Relaxed crystal structures

DyMg2Ru (Pnma), relaxed in r2SCAN:
{"group": "Pnma", "cell": {"a": 7.633, "b": 8.233, "c": 5.342}, "sites": [["Dy", "4c", 0.0337, 0.25, 0.0945], ["Mg", "8d", 0.1685, 0.0577, 0.6016], ["Ru", "4c", 0.3721, 0.25, 0.8956]]}

CaRuSi2 (P21/m), relaxed in r2SCAN:
{"group": "P2_1/m", "cell": {"a": 4.527, "b": 3.946, "c": 8.269, "beta": 102.19}, "sites": [["Ca", "2e", 0.0758, 0.25, 0.1975], ["Ru", "2e", 0.381, 0.25, 0.6145], ["Si", "2e", 0.4711, 0.25, 0.9095], ["Si", "2e", 0.8333, 0.25, 0.5105]]}

RuCuGa2 (Cmme), relaxed in r2SCAN:
{"group": "Cmme", "cell": {"a": 5.018, "b": 8.276, "c": 5.155}, "sites": [["Ru", "4g", 0, 0.25, 0.3118], ["Cu", "4a", 0.25, 0, 0], ["Ga", "4b", 0.25, 0, 0.5], ["Ga", "4g", 0, 0.25, 0.8195]]}

RuCuGa2 (Fm-3m), relaxed in r2SCAN:
{"group": "Fm-3m", "cell": {"a": 5.979}, "sites": [["Ru", "4a", 0, 0, 0], ["Cu", "4b", 0.5, 0.5, 0.5], ["Ga", "8c", 0.25, 0.25, 0.25]]}

RuCuGa2 (I4/mmm), relaxed in r2SCAN:
{"group": "I4/mmm", "cell": {"a": 3.773, "c": 7.503}, "sites": [["Ru", "2a", 0, 0, 0], ["Cu", "2b", 0, 0, 0.5], ["Ga", "4d", 0, 0.5, 0.25]]}

CaRuSn2 (Cmcm), relaxed in r2SCAN:
{"group": "Cmcm", "cell": {"a": 4.309, "b": 10.938, "c": 7.585}, "sites": [["Ca", "4c", 0, 0.0641, 0.25], ["Ru", "4c", 0, 0.7878, 0.25], ["Sn", "8f", 0, 0.3519, 0.0476]]}

VRuP2 (Pmc21), relaxed in r2SCAN:
{"group": "Pmc2_1", "cell": {"a": 3.212, "b": 6.17, "c": 5.43}, "sites": [["V", "2a", 0, 0.0402, 0], ["Ru", "2b", 0.5, 0.4392, 0.0089], ["P", "2a", 0, 0.3193, 0.3152], ["P", "2b", 0.5, 0.1849, 0.6899]]}

Dy2ThRu (Pnma), relaxed in r2SCAN:
{"group": "Pnma", "cell": {"a": 7.18, "b": 9.6, "c": 6.361}, "sites": [["Dy", "8d", 0.171, 0.0667, 0.1729], ["Th", "4c", 0.0506, 0.25, 0.6515], ["Ru", "4c", 0.3674, 0.25, 0.4751]]}
